Relaxed structures from a DFT study of SiMe3Cl adsorbed on α-cristobalite SiO2(101) with 4.9 F per nm²

They can include metastable forms and reference structures, such as a clean host or a free molecule. Learned potentials proposed many of the starting structures, and made any amorphous part.

A slab (C3ClF8H17O56Si33), relaxed in r2SCAN+rVV10 with the first 40 atoms held:
118
Lattice="12.8567 0 0 -2.0524 12.6918 0 0 0 29" pbc="T T F"
H 7.08 2.814 5
H 3.353 5.987 5
H -0.375 9.16 5
H 8.755 12.333 5
H 1.73 0.184 5.474
H 10.859 3.357 5.474
H 7.132 6.53 5.474
H 3.405 9.703 5.474
O 5.86 1.102 6.332
O 2.133 4.275 6.332
O 11.262 7.448 6.332
O 7.535 10.621 6.332
Si 6.589 2.542 6.355
Si 2.862 5.715 6.355
Si -0.866 8.888 6.355
Si 8.264 12.061 6.355
Si 2.254 0.294 6.843
O 9.267 0.518 6.773
Si 11.383 3.467 6.843
O 5.539 3.691 6.773
Si 7.656 6.64 6.843
O 1.812 6.864 6.773
Si 3.929 9.813 6.843
O 10.941 10.037 6.773
O 0 2.816 6.898
O 9.129 5.989 6.898
O 5.402 9.162 6.898
O 1.675 12.335 6.898
Si 5.232 0.017 7.345
O 2.383 1.84 7.29
Si 1.505 3.19 7.345
O 11.512 5.013 7.29
Si 10.634 6.363 7.345
O 7.785 8.186 7.29
Si 6.907 9.536 7.345
O 4.058 11.358 7.29
O 7.806 2.577 7.414
O 4.078 5.75 7.414
O 0.351 8.923 7.414
O 9.48 12.096 7.414
Si 9.104 1.719 7.845
Si 5.376 4.892 7.846
Si 1.649 8.064 7.845
Si 10.778 11.238 7.844
O 10.408 2.673 7.866
O 6.68 5.847 7.865
O 2.953 9.019 7.866
O -0.775 12.192 7.866
O 5.26 0.642 8.835
O 1.54 3.823 8.832
O 10.665 6.991 8.834
O 6.933 10.166 8.834
O 8.907 1.125 9.331
O 5.174 4.301 9.331
O 1.445 7.468 9.33
O 10.574 10.639 9.328
Si 4.713 0.357 10.326
O 0.257 2.088 10.294
Si 0.988 3.53 10.318
O 9.385 5.251 10.299
Si 10.112 6.694 10.32
O 5.645 8.434 10.299
Si 6.377 9.874 10.321
O 1.917 11.613 10.316
O 3.667 1.509 10.747
O -0.067 4.675 10.738
O 9.061 7.843 10.743
Si 9.518 1.262 10.822
Si 5.785 4.447 10.823
Si 2.055 7.612 10.82
Si -1.67 10.781 10.817
O 5.321 11.012 10.752
O 10.997 0.618 10.885
O 7.258 3.798 10.877
O 3.526 6.953 10.885
O -0.2 10.121 10.881
O 2.198 9.163 11.247
O -1.521 12.333 11.241
Si 12.507 0.984 11.296
O 9.644 2.811 11.261
Si 8.764 4.155 11.308
O 5.927 5.999 11.25
Si 5.034 7.332 11.302
Si 1.307 10.499 11.306
O 5.931 0.388 11.381
O 2.194 3.564 11.387
O 11.325 6.735 11.384
O 7.595 9.905 11.381
O 8.559 0.441 11.815
Si 3.503 2.721 11.802
O 4.794 3.675 11.825
Si -0.227 5.886 11.794
O 1.074 6.83 11.829
Si 8.901 9.059 11.793
O 10.203 10.003 11.825
Si 5.178 12.232 11.806
F 12.563 1.567 12.756
F 8.838 4.766 12.757
F 5.067 7.919 12.761
F 1.334 11.069 12.771
F 3.292 2.144 13.243
F -0.435 5.303 13.235
F 8.698 8.485 13.237
F 4.982 11.648 13.248
Cl 6.877 2.389 13.983
H 10.26 2.53 14.011
H 9.838 0.816 14.172
C 9.923 1.763 14.71
H 10.701 1.65 15.47
Si 8.31 2.228 15.505
H 8.699 4.659 15.603
H 5.538 12.644 16.117
C 8.402 3.893 16.321
C 7.701 0.899 16.65
H 7.438 4.18 16.744
H 6.732 1.161 17.077
H 9.138 3.883 17.13
H 8.405 0.747 17.472

A slab (C3ClF8H17O56Si33), relaxed in r2SCAN+rVV10 with the first 40 atoms held:
118
Lattice="12.8567 0 0 -2.0524 12.6918 0 0 0 29" pbc="T T F"
H 7.08 2.814 5
H 3.353 5.987 5
H -0.375 9.16 5
H 8.755 12.333 5
H 1.73 0.184 5.474
H 10.859 3.357 5.474
H 7.132 6.53 5.474
H 3.405 9.703 5.474
O 5.86 1.102 6.332
O 2.133 4.275 6.332
O 11.262 7.448 6.332
O 7.535 10.621 6.332
Si 6.589 2.542 6.355
Si 2.862 5.715 6.355
Si -0.866 8.888 6.355
Si 8.264 12.061 6.355
Si 2.254 0.294 6.843
O 9.267 0.518 6.773
Si 11.383 3.467 6.843
O 5.539 3.691 6.773
Si 7.656 6.64 6.843
O 1.812 6.864 6.773
Si 3.929 9.813 6.843
O 10.941 10.037 6.773
O 0 2.816 6.898
O 9.129 5.989 6.898
O 5.402 9.162 6.898
O 1.675 12.335 6.898
Si 5.232 0.017 7.345
O 2.383 1.84 7.29
Si 1.505 3.19 7.345
O 11.512 5.013 7.29
Si 10.634 6.363 7.345
O 7.785 8.186 7.29
Si 6.907 9.536 7.345
O 4.058 11.358 7.29
O 7.806 2.577 7.414
O 4.078 5.75 7.414
O 0.351 8.923 7.414
O 9.48 12.096 7.414
Si 9.104 1.718 7.844
Si 5.377 4.892 7.845
Si 1.649 8.065 7.845
Si 10.778 11.237 7.845
O 10.408 2.673 7.866
O 6.681 5.847 7.865
O 2.953 9.02 7.865
O -0.775 12.192 7.866
O 5.259 0.647 8.834
O 1.532 3.815 8.835
O 10.669 6.995 8.832
O 6.938 10.162 8.835
O 8.9 1.12 9.328
O 5.18 4.298 9.33
O 1.447 7.474 9.331
O 10.574 10.642 9.33
Si 4.702 0.356 10.321
O 0.238 2.095 10.314
Si 0.984 3.53 10.325
O 9.382 5.263 10.294
Si 10.115 6.704 10.318
O 5.656 8.427 10.305
Si 6.384 9.868 10.321
O 1.917 11.607 10.299
O 3.645 1.494 10.749
O -0.061 4.684 10.746
O 9.061 7.851 10.737
O 5.334 11.019 10.741
Si 9.511 1.264 10.817
Si 5.789 4.434 10.822
Si 2.056 7.621 10.823
Si -1.672 10.786 10.82
O 10.981 0.602 10.884
O 7.268 3.79 10.888
O 3.53 6.97 10.879
O -0.201 10.127 10.886
O 9.661 2.816 11.239
O 2.2 9.172 11.249
O -1.53 12.337 11.245
Si 12.487 0.981 11.305
Si 8.778 4.157 11.296
O 5.917 5.984 11.259
Si 5.035 7.327 11.31
Si 1.307 10.505 11.302
O 5.918 0.387 11.382
O 2.2 3.559 11.382
O 11.32 6.737 11.387
O 7.597 9.911 11.385
O 8.525 0.488 11.825
Si 3.501 2.713 11.805
O 4.829 3.615 11.814
Si -0.226 5.895 11.802
O 1.063 6.85 11.824
Si 8.902 9.061 11.793
O 10.203 10.004 11.83
Si 5.172 12.234 11.792
F 12.517 1.551 12.771
F 8.835 4.739 12.757
F 5.107 7.932 12.762
F 1.341 11.092 12.761
F 3.307 2.125 13.246
F -0.436 5.317 13.242
F 8.693 8.476 13.233
F 4.971 11.658 13.236
Cl 3.138 5.538 13.987
H 6.512 5.738 14.008
H 6.139 4.012 14.165
C 6.198 4.959 14.705
H 6.979 4.864 15.464
Si 4.575 5.379 15.505
H 4.921 7.814 15.639
H 3.9 3.081 16.084
C 4.636 7.033 16.346
C 3.994 4.021 16.63
H 3.665 7.297 16.77
H 3.02 4.258 17.063
H 5.37 7.024 17.156
H 4.702 3.87 17.449

A slab (C3ClF8H17O56Si33), relaxed in r2SCAN+rVV10 with the first 40 atoms held:
118
Lattice="12.8567 0 0 -2.0524 12.6918 0 0 0 29" pbc="T T F"
H 7.08 2.814 5
H 3.353 5.987 5
H -0.375 9.16 5
H 8.755 12.333 5
H 1.73 0.184 5.474
H 10.859 3.357 5.474
H 7.132 6.53 5.474
H 3.405 9.703 5.474
O 5.86 1.102 6.332
O 2.133 4.275 6.332
O 11.262 7.448 6.332
O 7.535 10.621 6.332
Si 6.589 2.542 6.355
Si 2.862 5.715 6.355
Si -0.866 8.888 6.355
Si 8.264 12.061 6.355
Si 2.254 0.294 6.843
O 9.267 0.518 6.773
Si 11.383 3.467 6.843
O 5.539 3.691 6.773
Si 7.656 6.64 6.843
O 1.812 6.864 6.773
Si 3.929 9.813 6.843
O 10.941 10.037 6.773
O 0 2.816 6.898
O 9.129 5.989 6.898
O 5.402 9.162 6.898
O 1.675 12.335 6.898
Si 5.232 0.017 7.345
O 2.383 1.84 7.29
Si 1.505 3.19 7.345
O 11.512 5.013 7.29
Si 10.634 6.363 7.345
O 7.785 8.186 7.29
Si 6.907 9.536 7.345
O 4.058 11.358 7.29
O 7.806 2.577 7.414
O 4.078 5.75 7.414
O 0.351 8.923 7.414
O 9.48 12.096 7.414
Si 9.104 1.718 7.845
Si 5.376 4.892 7.847
Si 1.65 8.065 7.844
Si 10.778 11.237 7.845
O 10.408 2.673 7.866
O 6.681 5.845 7.865
O 2.953 9.02 7.865
O -0.775 12.192 7.866
O 5.267 0.647 8.832
O 1.528 3.815 8.836
O 10.667 6.989 8.836
O 6.94 10.165 8.834
O 8.899 1.121 9.328
O 5.171 4.305 9.334
O 1.448 7.47 9.328
O 10.575 10.641 9.329
Si 4.702 0.354 10.315
O 0.236 2.1 10.322
Si 0.986 3.532 10.329
O 9.384 5.259 10.309
Si 10.115 6.699 10.323
O 5.666 8.414 10.289
Si 6.384 9.861 10.317
O 1.905 11.611 10.284
O 3.65 1.497 10.735
O 9.063 7.849 10.74
O 5.326 11.003 10.739
Si 9.506 1.26 10.821
Si 5.782 4.434 10.827
O -0.054 4.688 10.758
Si 2.061 7.626 10.817
Si -1.674 10.787 10.821
O 10.978 0.603 10.887
O 7.26 3.787 10.874
O 3.532 6.973 10.879
O -0.204 10.125 10.892
O 2.207 9.18 11.231
O -1.531 12.339 11.244
Si 12.485 0.982 11.309
O 9.647 2.81 11.252
Si 8.765 4.153 11.303
O 5.914 5.981 11.275
Si 5.04 7.328 11.307
Si 1.307 10.509 11.293
O 5.912 0.372 11.382
O 2.206 3.561 11.381
O 11.322 6.738 11.392
O 7.594 9.906 11.385
O 8.521 0.471 11.822
Si 3.502 2.704 11.801
O 4.824 3.616 11.822
Si -0.219 5.904 11.805
O 1.063 6.869 11.823
Si 8.901 9.06 11.795
O 10.2 10.007 11.83
Si 5.167 12.219 11.79
F 5.103 7.968 12.745
F 12.514 1.546 12.776
F 8.8 4.73 12.766
F 1.353 11.096 12.751
F 3.291 2.106 13.232
F 8.697 8.481 13.238
F 4.965 11.639 13.233
F -0.419 5.344 13.256
Cl 3.304 5.512 14.018
H 2.925 8.876 13.997
H 1.3 8.206 14.221
C 2.239 8.441 14.725
Si 2.972 6.932 15.524
H 5.312 7.697 15.534
H 2.032 9.204 15.48
H 0.851 5.893 16.23
C 4.627 7.295 16.282
C 1.79 6.149 16.723
H 5.074 6.395 16.706
H 2.208 5.235 17.148
H 4.527 8.033 17.081
H 1.567 6.835 17.545
